Relaxed structures: Pnma Sb2S3(100) on P-3m1 BaMg2As2(0001)

2 cells of Sb2S3(100) on 5 of BaMg2As2(0001), with [010] along [1-100]; the film is strained by +0.8% and −0.4% in the plane and −0.1% along its normal. The learned potential PET-MAD placed the film on the substrate, for up to three pairs of terminations. DFT then relaxed up to 6 Å on each side of the interface, with the rest of the substrate held and the rest of the film rigid, and the same atoms of each slab alone.

The interface (30 As, 15 Ba, 30 Mg, 48 S and 32 Sb atoms), relaxed in r2SCAN+rVV10:
155
Lattice="0 7.7389 0 -11.1701 -3.8694 0 0 0 60.48" pbc="T T F"
Mg -8.941 -2.578 7.787
Mg -6.707 1.292 7.787
Mg -2.239 1.292 7.787
Mg -4.473 5.161 7.787
Mg -0.004 5.161 7.787
As -6.705 -1.29 8.364
As -8.939 2.58 8.364
As -4.471 2.58 8.364
As -0.003 2.58 8.364
As -2.237 6.449 8.364
Ba -11.168 -3.865 10.561
Ba -8.934 0.005 10.561
Ba -4.466 0.005 10.561
Ba -6.7 3.874 10.561
Ba -2.232 3.874 10.561
As -8.936 -2.58 12.667
As -6.702 1.29 12.667
As -2.234 1.29 12.667
As -4.468 5.159 12.667
As 0 5.159 12.667
Mg -6.702 -1.29 13.465
Mg -8.936 2.58 13.465
Mg -4.468 2.58 13.465
Mg 0 2.58 13.465
Mg -2.234 6.449 13.465
Mg -8.936 -2.58 15.363
Mg -6.702 1.29 15.363
Mg -2.234 1.29 15.363
Mg -4.468 5.159 15.363
Mg 0 5.159 15.363
As -6.702 -1.29 16.161
As -8.936 2.58 16.161
As -4.468 2.58 16.161
As 0 2.58 16.161
As -2.234 6.449 16.161
Ba -8.936 0 18.278
Ba -4.468 0 18.278
Ba 0 0 18.278
Ba -6.702 3.869 18.278
Ba -2.234 3.869 18.278
As -8.936 -2.58 20.396
As -6.702 1.29 20.396
As -2.234 1.29 20.396
As -4.468 5.159 20.396
As 0 5.159 20.396
Mg -6.702 -1.29 21.194
Mg -8.936 2.58 21.194
Mg -4.468 2.58 21.194
Mg 0 2.58 21.194
Mg -2.234 6.449 21.194
Mg -8.936 -2.58 23.091
Mg -6.702 1.29 23.091
Mg -2.234 1.29 23.091
Mg -4.468 5.159 23.091
Mg 0 5.159 23.091
As -6.702 -1.29 23.89
As -8.936 2.58 23.89
As -4.468 2.58 23.89
As 0 2.58 23.89
As -2.234 6.449 23.89
Ba -11.164 -3.837 25.963
Ba -8.869 0.036 25.992
Ba -4.523 -0.017 26.028
Ba -2.266 3.849 26.01
Ba -6.665 3.859 25.988
As -8.865 -2.57 27.82
As -6.678 1.259 28.184
As -4.509 5.142 28.196
As -0.04 5.22 28.166
As -2.202 1.339 28.394
Mg -10.962 -1.373 28.753
Mg -8.772 2.721 28.839
Mg -2.412 6.503 28.759
Mg -4.516 2.595 28.863
Mg -6.787 -1.346 29.072
S -10.038 3.37 30.916
Sb -0.406 5.262 30.871
S -10.183 -0.618 31.007
S -7.009 -2.185 31.513
Sb -1.066 1.418 31.796
S -7.431 1.418 31.978
S -2.55 -0.522 32.771
S -2.525 3.322 32.752
Sb -8.208 -0.685 32.968
Sb -8.882 3.106 33.154
Sb -4.749 5.251 33.611
Sb -4.724 1.446 33.652
S -10.699 1.521 33.841
S -10.983 -2.506 33.95
S -6.009 -0.556 34.724
S -6.04 3.373 34.702
Sb -1.236 7.088 34.891
Sb -1.674 3.225 35.109
S -3.236 5.23 35.629
S -3.288 1.395 35.714
S -8.832 -0.487 36.709
S -8.832 3.383 36.709
Sb -7.095 -2.394 37.361
Sb -7.095 1.475 37.361
S -0.43 1.437 37.64
S -0.43 5.306 37.64
S -5.344 -0.49 38.485
S -5.344 3.38 38.485
Sb -10.348 -0.496 38.734
Sb -10.348 3.374 38.734
Sb -3.058 1.463 39.374
Sb -3.058 5.332 39.374
S -8.08 -2.418 39.623
S -8.08 1.451 39.623
S -1.817 -0.472 40.474
S -1.817 3.398 40.474
Sb -6.321 -0.509 40.753
Sb -6.321 3.36 40.753
S -4.586 1.454 41.395
S -4.586 5.323 41.395
S -10.168 -0.48 42.425
S -10.168 3.389 42.425
Sb -0.734 1.429 43.081
Sb -0.734 5.298 43.081
S -7.403 -2.403 43.355
S -7.403 1.466 43.355
S -2.5 -0.486 44.194
S -2.5 3.383 44.194
Sb -8.65 -0.466 44.449
Sb -8.65 3.404 44.449
Sb -4.772 1.439 45.084
Sb -4.772 5.309 45.084
S -10.917 -2.424 45.345
S -10.917 1.446 45.345
S -6.015 -0.5 46.184
S -6.015 3.369 46.184
Sb -1.513 -0.466 46.455
Sb -1.513 3.404 46.455
S -3.248 1.45 47.107
S -3.248 5.319 47.107
S -8.894 -0.498 48.109
S -8.894 3.371 48.109
Sb -7.128 -2.43 48.776
Sb -7.128 1.439 48.776
S -0.484 1.435 49.135
S -0.484 5.305 49.135
S -5.412 -0.501 49.867
S -5.412 3.369 49.867
Sb -10.314 -0.497 50.169
Sb -10.314 3.373 50.169
Sb -2.9 1.438 50.874
Sb -2.9 5.307 50.874
S -8.162 -2.438 51.007
S -8.162 1.431 51.007
Sb -6.286 -0.497 52.142
S -1.8 -0.499 52.062
Sb -6.286 3.372 52.142
S -1.8 3.37 52.062
S -4.649 1.432 52.817
S -4.649 5.302 52.817

The strained slab of Pnma Sb2S3(100) alone (48 S and 32 Sb atoms), relaxed in r2SCAN+rVV10:
80
Lattice="0 7.7389 0 -11.1701 -3.8694 0 0 0 35.84" pbc="T T F"
S -10.186 -0.515 6.999
S -10.186 3.355 7
Sb -0.668 1.422 7.687
Sb -0.669 5.291 7.687
S -7.342 -2.451 7.78
S -7.342 1.418 7.78
S -2.518 -0.516 8.822
S -2.518 3.353 8.822
Sb -8.479 -0.517 8.944
Sb -8.479 3.353 8.945
Sb -4.725 1.423 9.671
Sb -4.725 5.293 9.671
S -10.95 -2.45 9.953
S -10.95 1.419 9.953
S -6.041 -0.514 10.715
S -6.041 3.355 10.715
Sb -1.506 -0.516 11.061
Sb -1.507 3.353 11.061
S -3.28 1.419 11.716
S -3.28 5.288 11.715
S -8.813 -0.502 12.718
S -8.813 3.368 12.718
Sb -7.076 -2.41 13.37
Sb -7.076 1.46 13.37
S -0.411 1.421 13.649
S -0.411 5.291 13.649
S -5.325 -0.505 14.494
S -5.325 3.364 14.494
Sb -10.329 -0.511 14.743
Sb -10.329 3.359 14.743
Sb -3.04 1.447 15.383
Sb -3.04 5.317 15.383
S -8.061 -2.434 15.632
S -8.061 1.436 15.632
S -1.798 -0.487 16.483
S -1.798 3.383 16.483
Sb -6.302 -0.525 16.762
Sb -6.302 3.345 16.762
S -4.567 1.439 17.404
S -4.567 5.308 17.404
S -10.149 -0.495 18.434
S -10.149 3.374 18.434
Sb -0.715 1.414 19.09
Sb -0.715 5.283 19.09
S -7.385 -2.418 19.363
S -7.385 1.451 19.363
S -2.481 -0.501 20.202
S -2.481 3.368 20.202
Sb -8.631 -0.481 20.458
Sb -8.631 3.388 20.458
Sb -4.753 1.424 21.093
Sb -4.753 5.293 21.093
S -10.898 -2.439 21.354
S -10.898 1.43 21.354
S -5.996 -0.516 22.193
S -5.996 3.354 22.193
Sb -1.495 -0.481 22.463
Sb -1.495 3.389 22.463
S -3.229 1.435 23.116
S -3.229 5.304 23.116
S -8.876 -0.514 24.118
S -8.876 3.356 24.118
Sb -7.109 -2.446 24.785
Sb -7.109 1.424 24.785
S -0.466 1.42 25.144
S -0.466 5.289 25.144
S -5.393 -0.516 25.876
S -5.393 3.353 25.876
Sb -10.295 -0.512 26.177
Sb -10.295 3.358 26.177
Sb -2.881 1.423 26.883
Sb -2.881 5.292 26.883
S -8.143 -2.453 27.016
S -8.143 1.416 27.016
S -1.782 -0.515 28.071
S -1.782 3.355 28.071
Sb -6.268 -0.513 28.151
Sb -6.268 3.357 28.151
S -4.63 1.417 28.826
S -4.63 5.287 28.826
